Relaxed structures: I4/mcm W2B(001) on I4/mmm K2MgH4(001)

1 cell of W2B(001) on 2 of K2MgH4(001), with [100] along [1-10]; the film is strained by +1.7% and +1.7% in the plane and −1.0% along its normal. The learned potential PET-MAD placed the film on the substrate, for up to three pairs of terminations. DFT then relaxed up to 6 Å on each side of the interface, with the rest of the substrate held and the rest of the film rigid, and the same atoms of each slab alone.

The interface (10 B, 24 H, 12 K, 6 Mg and 20 W atoms), relaxed in r2SCAN+rVV10:
72
Lattice="3.9862 3.9862 0 -3.9862 3.9862 0 0 0 44.8" pbc="T T F"
H -0.007 3.982 7.034
H 3.979 3.982 7.034
K -1.996 5.974 7.069
K 1.99 5.974 7.069
H 0.003 1.993 9.027
H -1.995 3.99 9.023
Mg -0.001 3.986 9.008
H 1.991 3.99 9.023
Mg 3.985 3.986 9.008
H 0.003 5.979 9.027
K 1.987 1.989 10.944
K 1.987 5.975 10.944
H -0.003 3.985 11.011
H 3.983 3.985 11.011
H -1.993 1.993 13.713
H 1.993 1.993 13.713
K 0 0 13.763
K 0 3.986 13.763
Mg -1.993 1.993 15.712
H 0 1.993 15.712
Mg 1.993 1.993 15.712
H -1.993 3.986 15.712
H 1.993 3.986 15.712
H 0 5.979 15.712
K 0 0 17.661
H -1.993 1.993 17.711
H 1.993 1.993 17.711
K 0 3.986 17.661
H -3.967 3.977 20.287
K -1.981 1.989 20.497
H 0.008 3.98 20.469
K -1.981 5.969 20.488
Mg 0.004 7.967 22.181
H 0.011 1.914 22.422
H -2.054 3.982 22.436
H 2.072 3.975 22.399
H 0.009 6.046 22.429
Mg 0.024 3.98 22.473
H 0.027 3.974 24.291
K -1.976 5.955 24.588
K -1.993 2.058 24.719
H 2.911 4.051 25.887
W 3.111 3.757 27.635
W 0.275 5.341 27.814
W 0.536 2.612 27.862
W -2.168 4.047 27.877
B -1.55 1.897 28.575
B -1.557 5.97 29.102
W 1.801 4.011 30.049
W 0.358 1.324 30.063
W -0.944 3.895 30.117
W 0.508 6.546 30.08
B -1.576 5.956 31.119
B -1.579 1.957 31.415
W 0.459 2.604 32.426
W 3.046 3.91 32.425
W -2.227 4.002 32.445
W 0.373 5.299 32.438
B -1.578 1.959 33.47
B -1.576 5.946 33.689
W 0.394 1.327 34.781
W -0.944 3.93 34.783
W 1.776 3.975 34.781
W 0.439 6.579 34.781
B -1.575 1.958 35.928
B -1.577 5.944 35.852
W 0.42 2.576 37.106
W -2.194 3.955 37.105
W 3.03 3.953 37.103
W 0.417 5.326 37.103
B -1.578 1.959 37.797
B -1.575 5.947 37.774

The strained slab of I4/mcm W2B(001) alone (10 B and 20 W atoms), relaxed in r2SCAN+rVV10:
30
Lattice="3.9862 3.9862 0 -3.9862 3.9862 0 0 0 23.04" pbc="T T F"
W 0.531 2.587 6.534
W 3.009 3.837 6.534
W -2.204 4.096 6.534
W 0.273 5.345 6.534
B -1.591 1.973 7.289
B -1.591 5.959 7.811
W 0.337 1.36 8.79
W -0.978 3.901 8.79
W 1.782 4.031 8.791
W 0.467 6.573 8.791
B -1.591 5.959 9.843
B -1.591 1.973 10.125
W 0.448 2.617 11.154
W 3.039 3.92 11.154
W -2.234 4.013 11.154
W 0.356 5.315 11.154
B -1.592 1.973 12.187
B -1.59 5.96 12.407
W 0.381 1.341 13.499
W -0.958 3.944 13.501
W 1.762 3.989 13.499
W 0.425 6.593 13.498
B -1.589 1.972 14.646
B -1.591 5.958 14.57
W 0.406 2.59 15.823
W -2.208 3.969 15.823
W 3.016 3.968 15.821
W 0.404 5.341 15.821
B -1.592 1.973 16.515
B -1.589 5.961 16.492

The interface (10 B, 24 H, 12 K, 6 Mg and 20 W atoms), relaxed in r2SCAN+rVV10:
72
Lattice="3.9862 3.9862 0 -3.9862 3.9862 0 0 0 44.8" pbc="T T F"
H -0.007 3.982 7.013
H 3.979 3.982 7.013
K -1.996 5.974 7.049
K 1.99 5.974 7.049
H 0.003 1.993 9.006
H -1.995 3.99 9.002
Mg -0.001 3.986 8.987
H 1.991 3.99 9.002
Mg 3.985 3.986 8.987
H 0.003 5.979 9.006
K 1.987 1.989 10.923
K 1.987 5.975 10.923
H -0.003 3.985 10.99
H 3.983 3.985 10.99
K 0 0 13.742
H -1.993 1.993 13.693
H 1.993 1.993 13.693
K 0 3.986 13.742
Mg -1.993 1.993 15.691
H 0 1.993 15.691
Mg 1.993 1.993 15.691
H -1.993 3.986 15.691
H 1.993 3.986 15.691
H 0 5.979 15.691
K 0 0 17.64
K 0 3.986 17.64
H -1.993 1.993 17.69
H 1.993 1.993 17.69
H 0.019 3.992 20.259
H -3.962 3.979 20.438
K -1.972 1.992 20.462
K -1.971 5.979 20.461
Mg 0.025 3.982 22.154
H 0.024 2.06 22.368
Mg -3.962 3.988 22.436
H -1.897 3.983 22.395
H 1.946 3.983 22.385
H 0.025 5.907 22.397
H 0.012 0.029 24.251
K -1.961 1.97 24.591
K -1.958 5.97 24.578
H 0.22 3.624 25.816
B -0.091 6.008 27.043
W 0.478 3.946 27.59
W -2.09 2.596 27.831
W 3.301 4.006 27.818
W -2.082 5.382 27.863
B -0.062 5.941 28.868
B -0.091 2.026 28.989
W 1.942 2.643 30.091
W -3.461 3.969 30.101
W -0.727 4.036 30.077
W 1.852 5.371 30.095
B -0.096 2.012 31.145
B -0.106 5.988 31.43
W -2.046 2.649 32.439
W 0.538 3.954 32.44
W 3.244 4.057 32.438
W -2.148 5.357 32.437
B -0.103 5.995 33.476
B -0.102 2.008 33.712
W 1.913 2.637 34.804
W -3.462 3.978 34.806
W -0.731 4.025 34.803
W 1.867 5.366 34.803
B -0.102 2.007 35.925
B -0.104 5.995 35.985
W -2.099 2.585 37.101
W 0.48 4.009 37.097
W 3.304 3.998 37.102
W -2.09 5.406 37.099
B -0.106 5.994 37.844

The strained slab of I4/mcm W2B(001) alone (10 B and 20 W atoms), relaxed in r2SCAN+rVV10:
30
Lattice="3.9862 3.9862 0 -3.9862 3.9862 0 0 0 24" pbc="T T F"
B -0.084 5.992 6.595
W -2.06 2.591 7.35
W 3.317 4.015 7.35
W 0.502 3.982 7.351
W -2.094 5.405 7.35
B -0.084 5.991 8.439
B -0.084 2.005 8.578
W 1.956 2.627 9.645
W -3.448 3.952 9.645
W -0.705 4.044 9.646
W 1.863 5.37 9.645
B -0.084 2.006 10.704
B -0.084 5.991 10.997
W -2.026 2.643 11.999
W 0.558 3.948 12
W 3.263 4.051 11.998
W -2.129 5.351 11.997
B -0.084 5.989 13.036
B -0.083 2.003 13.272
W 1.932 2.631 14.364
W -3.443 3.973 14.366
W -0.712 4.02 14.363
W 1.886 5.361 14.363
B -0.083 2.002 15.485
B -0.085 5.989 15.545
W -2.08 2.58 16.661
W 0.499 4.004 16.657
W 3.323 3.992 16.662
W -2.071 5.401 16.659
B -0.087 5.989 17.404

The interface (10 B, 24 H, 12 K, 6 Mg and 20 W atoms), relaxed in r2SCAN+rVV10:
72
Lattice="3.9862 3.9862 0 -3.9862 3.9862 0 0 0 43.2" pbc="T T F"
H -0.007 3.982 6.565
H 3.979 3.982 6.565
K -1.996 5.974 6.601
K 1.99 5.974 6.601
Mg -0.001 3.986 8.539
Mg 3.985 3.986 8.539
H 0.003 1.993 8.559
H -1.995 3.99 8.555
H 1.991 3.99 8.555
H 0.003 5.979 8.559
K 1.987 1.989 10.475
H -0.003 3.985 10.543
H 3.983 3.985 10.543
K 1.987 5.975 10.475
H -1.993 1.993 13.245
H 1.993 1.993 13.245
K 0 0 13.295
K 0 3.986 13.295
Mg -1.993 1.993 15.244
H 0 1.993 15.244
Mg 1.993 1.993 15.244
H -1.993 3.986 15.244
H 1.993 3.986 15.244
H 0 5.979 15.244
K 0 0 17.193
H -1.993 1.993 17.242
H 1.993 1.993 17.242
K 0 3.986 17.193
H -3.974 3.977 19.848
K -1.98 1.984 20.034
H 0.012 3.976 20.008
K -1.981 5.97 20.034
Mg -3.973 3.975 21.76
H 0.015 1.916 21.972
H -2.046 3.974 21.97
Mg 0.013 3.977 22.008
H 2.073 3.978 21.971
H 0.012 6.035 21.968
H 0.014 3.976 23.821
K -1.974 1.977 24.183
K -1.98 5.965 24.183
H 0.022 7.941 24.862
B 0.023 7.939 26.15
B 0.024 3.951 26.622
W 0.591 1.918 27.371
W -2.01 3.385 27.37
W 2.057 4.518 27.37
W -0.543 5.985 27.37
B 0.023 3.95 28.521
B 0.024 7.937 28.747
W -0.593 2.004 29.702
W 1.97 3.334 29.701
W -1.923 4.567 29.701
W 0.64 5.897 29.701
B 0.024 7.937 30.731
B 0.023 3.95 31.038
W 0.665 1.907 32.048
W -2.022 3.31 32.046
W 2.067 4.588 32.048
W -0.615 5.996 32.046
B 0.024 3.948 33.066
B 0.024 7.933 33.373
W -0.6 2.013 34.407
W 1.959 3.324 34.411
W -1.912 4.572 34.408
W 0.647 5.883 34.411
B 0.024 7.933 35.393
B 0.019 3.947 35.877
W 0.615 1.817 36.668
W -2.105 3.345 36.663
W 2.155 4.54 36.672
W -0.575 6.079 36.667

The strained slab of I4/mcm W2B(001) alone (10 B and 20 W atoms), relaxed in r2SCAN+rVV10:
30
Lattice="3.9862 3.9862 0 -3.9862 3.9862 0 0 0 23.04" pbc="T T F"
B 0.028 3.94 6.503
B 0.028 7.926 6.521
W 0.64 1.943 7.221
W -1.968 3.328 7.221
W 2.025 4.552 7.221
W -0.584 5.936 7.221
B 0.028 3.94 8.377
B 0.028 7.926 8.468
W -0.587 1.976 9.55
W 1.992 3.324 9.549
W -1.935 4.556 9.549
W 0.644 5.903 9.548
B 0.029 7.927 10.621
B 0.028 3.939 10.868
W 0.67 1.896 11.895
W -2.017 3.299 11.892
W 2.072 4.577 11.894
W -0.611 5.985 11.892
B 0.029 3.937 12.912
B 0.028 7.922 13.219
W -0.595 2.002 14.253
W 1.964 3.313 14.257
W -1.907 4.561 14.254
W 0.652 5.872 14.257
B 0.028 7.922 15.239
B 0.024 3.936 15.723
W 0.62 1.806 16.514
W -2.1 3.334 16.509
W 2.16 4.529 16.518
W -0.571 6.068 16.514
